Relaxed point defects in SrSnCu2Se4 (Ama2)

Each is one defect in a periodic cell, named by the atoms that it adds and removes. Nearby atoms may have rearranged, and its site needn't be the most stable one. Unless it was free, the lattice is the bulk crystal's, which may come from another functional.

Cu in place of one Se atom (Cu13Se23Sn6Sr6, charge -1), loosely relaxed in r2SCAN+rVV10:
48
Lattice="0 10.7586 0 10.9175 0 0 0 5.3793 -10.0454" pbc="T T T"
Cu 2.729 15.215 -9.136
Se 6.191 13.391 -8.479
Se 10.185 13.389 -8.466
Se 8.193 6.07 -8.431
Se 0.852 8.02 -8.312
Se 4.61 7.956 -8.282
Se 8.181 9.794 -8.234
Se 2.724 12.084 -8.243
Cu 1.444 14.014 -7.465
Cu 4.01 13.974 -7.47
Sn 2.687 6.32 -7.373
Cu 6.864 7.856 -7.424
Cu 9.528 7.86 -7.436
Sn 8.186 14.536 -7.291
Sr 5.331 10.773 -6.67
Sr 0.122 10.793 -6.644
Se 0.701 2.92 -5.229
Se 4.754 2.948 -5.232
Se 8.167 11.434 -5.222
Se 6.19 7.983 -5.105
Se 10.179 8.006 -5.106
Se 2.738 10.31 -5.047
Se 8.196 4.463 -4.82
Se 2.728 6.478 -4.795
Cu 6.876 2.438 -4.136
Cu 9.499 2.428 -4.133
Cu 1.44 8.495 -4.11
Cu 4.019 8.487 -4.083
Sn 8.181 9.162 -4.036
Sn 2.738 12.686 -3.707
Sr 0.072 5.384 -3.408
Sr 5.388 5.384 -3.405
Se 6.16 2.55 -1.811
Se 10.217 2.574 -1.796
Se 8.179 5.985 -1.827
Se 0.702 8.143 -1.805
Se 4.748 8.156 -1.783
Se 2.743 4.559 -1.681
Se 8.196 9.736 -1.547
Se 2.743 0.515 -0.941
Sn 8.176 3.692 -0.662
Sn 2.723 6.968 -0.748
Cu 6.903 7.737 -0.716
Cu 9.483 7.745 -0.721
Cu 1.489 2.742 -0.602
Cu 4.017 2.774 -0.562
Sr 10.736 0.038 -0.055
Sr 5.649 0.033 -0.045

Cu in place of one Se atom (Cu13Se23Sn6Sr6, charge -3), relaxed in r2SCAN+rVV10:
48
Lattice="0 10.7586 0 10.9175 0 0 0 5.3793 -10.0454" pbc="T T T"
Sr 0.021 5.328 -9.866
Sr 5.483 5.323 -9.853
Se 6.181 13.218 -8.617
Se 10.214 13.217 -8.647
Se 2.763 4.911 -8.293
Se 8.205 5.837 -8.318
Se 0.851 8.102 -8.274
Se 4.629 8.13 -8.299
Se 2.741 11.726 -8.293
Se 8.196 9.685 -8.134
Cu 4.066 13.728 -7.586
Cu 1.411 13.755 -7.647
Cu 6.855 7.639 -7.407
Cu 9.516 7.654 -7.403
Sn 8.211 14.144 -7.109
Sr 5.405 10.746 -6.767
Sr 0.046 10.757 -6.794
Sn 2.746 7.15 -6.558
Cu 2.731 4.367 -5.918
Se 8.195 11.764 -5.48
Se 0.634 3.225 -5.333
Se 4.718 3.075 -5.204
Se 6.137 7.854 -5.101
Se 10.163 7.911 -5.082
Se 2.702 10.336 -5.118
Se 8.161 4.602 -4.661
Cu 1.42 8.477 -4.303
Cu 3.965 8.462 -4.307
Sn 8.138 9.363 -4.056
Cu 6.911 2.578 -4.033
Cu 9.478 2.599 -4.029
Sn 2.621 12.679 -3.69
Sr 5.528 5.392 -3.27
Sr 10.821 5.427 -3.286
Se 0.782 8.162 -1.932
Se 4.674 8.178 -1.944
Se 2.736 4.618 -1.844
Se 6.183 2.456 -1.736
Se 10.257 2.497 -1.728
Se 8.171 5.981 -1.666
Se 8.21 9.809 -1.436
Se 2.79 0.726 -1.21
Cu 9.512 7.837 -0.872
Cu 6.867 7.85 -0.866
Sn 2.74 6.963 -0.723
Cu 4.023 2.815 -0.599
Sn 8.203 3.619 -0.565
Cu 1.515 2.778 -0.547

Cu in place of one Sr atom (Cu13Se24Sn6Sr5, charge -1), loosely relaxed in r2SCAN+rVV10:
48
Lattice="0 10.7586 0 10.9175 0 0 0 5.3793 -10.0454" pbc="T T T"
Sr 5.412 16.11 -10.013
Se 2.694 4.71 -8.569
Se 8.146 6.037 -8.413
Se 4.697 8.219 -8.444
Se 0.757 8.311 -8.419
Se 10.213 13.218 -8.445
Se 6.22 13.311 -8.426
Se 8.188 9.79 -8.198
Se 2.783 11.818 -8.231
Cu 9.527 7.804 -7.469
Sn 2.684 6.971 -7.42
Cu 6.88 7.852 -7.415
Cu 1.433 13.736 -7.398
Cu 4.04 13.841 -7.397
Sn 8.282 14.435 -7.366
Sr 5.432 10.772 -6.699
Sr 0.059 10.776 -6.631
Se 8.181 11.379 -5.152
Se 0.773 2.816 -5.08
Se 4.745 2.83 -5.104
Se 6.213 7.905 -5.117
Se 10.197 7.959 -5.137
Se 2.767 10.125 -5.14
Se 8.229 4.368 -4.878
Se 2.751 6.412 -4.922
Cu 6.916 2.393 -4.056
Cu 9.508 2.389 -4.059
Cu 4.054 8.354 -4.054
Cu 1.464 8.344 -4.048
Sn 8.193 9.096 -3.994
Sn 2.77 12.401 -3.946
Sr 0.049 5.432 -3.373
Sr 5.434 5.363 -3.341
Se 6.213 2.54 -1.756
Se 10.2 2.516 -1.755
Se 2.706 4.675 -1.788
Se 8.202 6.025 -1.831
Se 0.741 8.23 -1.77
Se 4.72 8.157 -1.744
Se 2.735 0.971 -1.512
Se 8.16 9.694 -1.485
Cu 4.03 2.911 -0.707
Sn 2.684 7.001 -0.673
Cu 6.894 7.707 -0.664
Cu 9.548 7.81 -0.685
Cu 1.435 2.843 -0.644
Sn 8.198 3.753 -0.634
Cu 9.016 0.928 -0.524

Cu in place of one Sn atom (Cu13Se24Sn5Sr6, charge -3), loosely relaxed in r2SCAN+rVV10:
48
Lattice="0 10.7586 0 10.9175 0 0 0 5.3793 -10.0454" pbc="T T T"
Sr 0.125 5.467 -9.912
Sr 5.339 5.456 -9.917
Se 2.731 15.339 -8.566
Se 8.181 5.944 -8.515
Se 6.205 13.233 -8.497
Se 10.177 13.263 -8.464
Se 0.826 8.064 -8.353
Se 4.617 8.051 -8.332
Se 8.197 9.772 -8.243
Se 2.735 11.678 -8.142
Cu 6.862 7.743 -7.552
Cu 9.517 7.732 -7.54
Cu 2.704 6.831 -7.383
Cu 1.431 13.662 -7.374
Cu 4.05 13.663 -7.382
Sn 8.177 14.422 -7.328
Sr 0.064 10.609 -6.794
Sr 5.402 10.598 -6.805
Se 6.243 7.904 -5.173
Se 10.145 7.93 -5.153
Se 8.168 11.383 -5.175
Se 0.717 2.76 -5.096
Se 4.73 2.789 -5.092
Se 2.74 10.095 -5.133
Se 2.732 6.306 -5.03
Se 8.197 4.388 -4.859
Cu 1.457 8.22 -4.204
Cu 4.027 8.221 -4.207
Cu 6.904 2.403 -4.029
Cu 9.465 2.399 -4.026
Sn 8.18 9.105 -3.963
Sn 2.73 12.367 -3.975
Sr 0.206 5.401 -3.386
Sr 5.268 5.403 -3.38
Se 8.193 6.05 -1.873
Se 0.71 8.285 -1.861
Se 4.734 8.307 -1.859
Se 6.169 2.606 -1.737
Se 10.201 2.618 -1.736
Se 2.738 4.951 -1.59
Se 2.734 1.213 -1.472
Se 8.192 9.848 -1.471
Cu 6.88 7.824 -0.78
Sn 8.184 3.779 -0.673
Cu 9.5 7.855 -0.738
Cu 1.434 3.184 -0.556
Cu 4.052 3.193 -0.54
Sn 2.724 7.411 -0.457

Cu in place of one Sn atom (Cu13Se24Sn5Sr6, charge -2, atomic moments summing to 0.8 μB), loosely relaxed in r2SCAN+rVV10:
48
Lattice="0 10.7586 0 10.9175 0 0 0 5.3793 -10.0454" pbc="T T T"
Sr 5.366 5.427 -9.948
Sr 0.118 5.462 -9.938
Se 2.743 4.598 -8.561
Se 8.192 5.961 -8.511
Se 6.213 13.252 -8.486
Se 10.176 13.266 -8.466
Se 0.84 8.087 -8.355
Se 4.578 8.015 -8.314
Se 8.153 9.731 -8.234
Se 2.741 11.739 -8.179
Cu 6.83 7.734 -7.527
Cu 9.526 7.737 -7.518
Cu 2.682 6.777 -7.39
Cu 1.427 13.689 -7.379
Cu 4.054 13.694 -7.381
Sn 8.185 14.435 -7.328
Sr 0.037 10.633 -6.784
Sr 5.406 10.633 -6.766
Se 8.173 11.389 -5.17
Se 0.727 2.801 -5.098
Se 4.728 2.784 -5.089
Se 6.235 7.923 -5.143
Se 10.144 7.93 -5.141
Se 2.72 10.107 -5.148
Se 2.784 6.371 -5.019
Se 8.197 4.388 -4.853
Cu 1.46 8.231 -4.195
Cu 4.039 8.292 -4.154
Cu 6.901 2.409 -4.025
Cu 9.476 2.389 -4.042
Sn 8.189 9.116 -3.965
Sn 2.723 12.379 -3.983
Sr 0.164 5.411 -3.379
Sr 5.302 5.404 -3.389
Se 8.194 6.055 -1.864
Se 0.724 8.286 -1.85
Se 4.731 8.289 -1.818
Se 6.169 2.596 -1.726
Se 10.196 2.609 -1.745
Se 2.746 4.88 -1.64
Se 2.739 1.196 -1.488
Se 8.197 9.841 -1.484
Cu 6.894 7.828 -0.767
Sn 8.184 3.775 -0.679
Cu 9.503 7.85 -0.743
Cu 1.418 3.156 -0.578
Cu 4.052 3.129 -0.537
Sn 2.721 7.284 -0.544

Sn in place of one Se atom (Cu12Se23Sn7Sr6, charge -2), relaxed in r2SCAN+rVV10:
48
Lattice="0 10.7586 0 10.9175 0 0 0 5.3793 -10.0454" pbc="T T T"
Sr 10.867 5.403 -10.036
Se 2.727 4.845 -8.655
Se 0.716 8.372 -8.708
Se 4.802 8.352 -8.642
Se 8.18 6.088 -8.415
Se 6.204 13.319 -8.403
Se 10.171 13.359 -8.383
Se 2.739 11.861 -8.125
Se 8.25 9.736 -8.05
Sn 2.74 7.271 -7.525
Cu 1.452 13.918 -7.392
Cu 4.022 13.891 -7.436
Cu 6.869 7.796 -7.322
Cu 9.626 7.793 -7.338
Sn 8.17 14.538 -7.285
Sr 0.046 10.766 -6.659
Sr 5.445 10.729 -6.621
Se 10.795 7.318 -5.285
Se 8.149 11.302 -5.167
Se 0.648 2.854 -5.129
Se 4.717 3.019 -5.132
Se 6.06 7.874 -5.09
Se 2.738 10.119 -5.085
Sn 2.501 6.282 -4.975
Se 8.171 4.418 -4.813
Cu 9.417 2.318 -4.15
Cu 6.852 2.357 -4.219
Cu 3.932 8.251 -4.031
Sn 8.402 8.829 -4.017
Sn 2.723 12.496 -4.05
Cu 1.462 8.483 -3.878
Sr 5.532 5.411 -3.244
Sr 10.786 5.253 -3.121
Se 6.232 2.492 -1.886
Se 2.735 4.762 -1.852
Se 10.09 2.455 -1.842
Se 0.66 8.176 -1.684
Se 4.702 8.217 -1.725
Se 2.741 0.977 -1.592
Se 8.146 5.956 -1.626
Se 8.132 9.757 -1.468
Cu 1.425 2.938 -0.937
Cu 4.051 2.969 -0.872
Cu 6.859 7.817 -0.684
Sn 2.708 7.032 -0.579
Cu 9.404 7.827 -0.623
Sn 8.149 3.591 -0.517
Sr 5.498 0.042 -0.009

Sn in place of one Se atom (Cu12Se23Sn7Sr6, charge -1, atomic moments summing to 0.6 μB), relaxed in r2SCAN+rVV10:
48
Lattice="0 10.7586 0 10.9175 0 0 0 5.3793 -10.0454" pbc="T T T"
Sr 10.857 5.404 -10.033
Se 0.719 8.359 -8.703
Se 2.732 4.812 -8.633
Se 4.803 8.336 -8.646
Se 8.18 6.071 -8.428
Se 6.203 13.315 -8.392
Se 10.175 13.368 -8.384
Se 2.729 11.845 -8.166
Se 8.246 9.684 -8.058
Sn 2.744 7.237 -7.569
Cu 9.645 7.734 -7.35
Cu 4.026 13.836 -7.421
Cu 1.455 13.877 -7.384
Cu 6.864 7.752 -7.311
Sn 8.171 14.534 -7.288
Sr 5.486 10.725 -6.654
Sr 0.002 10.777 -6.719
Se 10.793 7.348 -5.264
Se 2.716 10.142 -5.157
Se 8.176 11.299 -5.163
Se 0.699 2.892 -5.105
Se 4.693 2.956 -5.114
Se 6.024 7.86 -5.089
Sn 2.508 6.407 -4.961
Se 8.175 4.406 -4.816
Cu 9.449 2.325 -4.165
Cu 6.87 2.361 -4.22
Cu 3.957 8.398 -3.997
Sn 8.371 8.826 -4.012
Sn 2.716 12.479 -4.022
Cu 1.425 8.608 -3.868
Sr 5.539 5.391 -3.234
Sr 10.766 5.265 -3.082
Se 6.233 2.487 -1.889
Se 10.095 2.457 -1.842
Se 2.734 4.762 -1.847
Se 0.66 8.168 -1.677
Se 4.705 8.205 -1.706
Se 2.731 0.981 -1.592
Se 8.136 5.959 -1.616
Se 8.13 9.752 -1.475
Cu 1.419 2.951 -0.929
Cu 4.054 2.971 -0.875
Cu 6.868 7.823 -0.66
Sn 2.709 7.029 -0.6
Cu 9.402 7.827 -0.624
Sn 8.149 3.588 -0.534
Sr 5.503 0.042 -0.004

Sn in place of one Cu atom (Cu11Se24Sn7Sr6, charge +3), loosely relaxed in r2SCAN+rVV10:
48
Lattice="0 10.7586 0 10.9175 0 0 0 5.3793 -10.0454" pbc="T T T"
Sr 5.45 5.417 -10.043
Sr 10.914 5.432 -9.984
Se 2.747 4.751 -8.519
Se 8.177 6.041 -8.52
Se 0.73 8.251 -8.461
Se 4.742 8.265 -8.481
Se 6.21 13.334 -8.5
Se 10.219 13.429 -8.401
Se 8.226 9.757 -8.232
Se 2.783 11.823 -8.165
Sn 2.747 7.071 -7.459
Cu 6.903 7.791 -7.451
Cu 9.502 7.771 -7.434
Cu 4.098 13.804 -7.398
Cu 1.51 13.783 -7.349
Sn 8.153 14.541 -7.336
Sr 10.878 10.841 -6.851
Sr 5.59 10.801 -6.789
Se 2.799 10.212 -5.314
Se 8.223 11.367 -5.16
Se 0.708 2.776 -5.124
Se 4.75 2.819 -5.116
Se 10.113 7.843 -5.076
Se 6.238 7.871 -5.147
Se 8.199 4.341 -4.854
Se 2.71 6.411 -4.94
Cu 6.906 2.358 -4.084
Cu 4.136 8.349 -4.111
Cu 9.475 2.344 -4.034
Sn 2.734 12.51 -3.97
Sn 1.457 8.502 -3.89
Sn 8.108 9.147 -3.925
Sr 10.853 5.187 -3.297
Sr 5.481 5.33 -3.343
Se 2.729 4.687 -1.85
Se 6.197 2.527 -1.794
Se 8.154 6.019 -1.82
Se 4.636 8.25 -1.776
Se 10.158 2.515 -1.74
Se 2.7 0.997 -1.553
Se 0.56 7.972 -1.492
Se 8.189 9.772 -1.455
Cu 6.791 7.788 -0.791
Cu 1.421 2.969 -0.716
Cu 4.045 2.966 -0.73
Sn 8.162 3.71 -0.664
Sn 2.813 6.89 -0.588
Cu 9.259 7.713 -0.494

Sn in place of one Cu atom (Cu11Se24Sn7Sr6, charge +1), relaxed in r2SCAN+rVV10:
48
Lattice="0 10.7586 0 10.9175 0 0 0 5.3793 -10.0454" pbc="T T T"
Sr 5.443 5.383 -10.029
Sr 10.909 16.08 -10.023
Se 2.716 4.783 -8.465
Se 8.187 6.023 -8.536
Se 0.728 8.207 -8.503
Se 4.71 8.209 -8.456
Se 6.208 13.399 -8.498
Se 10.15 13.359 -8.335
Se 8.247 9.725 -8.25
Se 2.823 11.79 -8.193
Cu 6.886 7.768 -7.449
Cu 9.499 7.75 -7.439
Cu 1.491 13.732 -7.403
Cu 4.068 13.813 -7.413
Sn 2.694 7.083 -7.326
Sn 8.16 14.555 -7.281
Sr 5.685 10.84 -6.877
Sr 0.029 10.778 -6.797
Se 3.102 10.296 -5.457
Se 8.261 11.348 -5.166
Se 0.765 2.781 -5.12
Se 4.773 2.958 -5.136
Se 10.038 7.75 -5.109
Se 6.161 7.909 -5.145
Se 8.192 4.366 -4.802
Se 2.562 6.682 -4.781
Cu 6.899 2.337 -4.131
Cu 9.5 2.368 -4.06
Cu 4.04 8.527 -4.082
Sn 2.829 12.458 -4.07
Sn 8.119 9.069 -3.989
Sn 1.194 9.102 -3.715
Sr 10.908 5.247 -3.29
Sr 5.453 5.406 -3.344
Se 2.793 4.608 -1.853
Se 6.198 2.461 -1.808
Se 10.169 2.491 -1.753
Se 8.12 5.977 -1.793
Se 4.638 8.24 -1.776
Se 2.725 0.927 -1.628
Se 8.195 9.71 -1.511
Se 0.592 7.769 -1.418
Cu 1.46 2.876 -0.755
Cu 6.776 7.761 -0.781
Cu 4.055 2.877 -0.706
Sn 8.156 3.664 -0.675
Sn 2.821 6.838 -0.616
Cu 9.238 7.723 -0.48
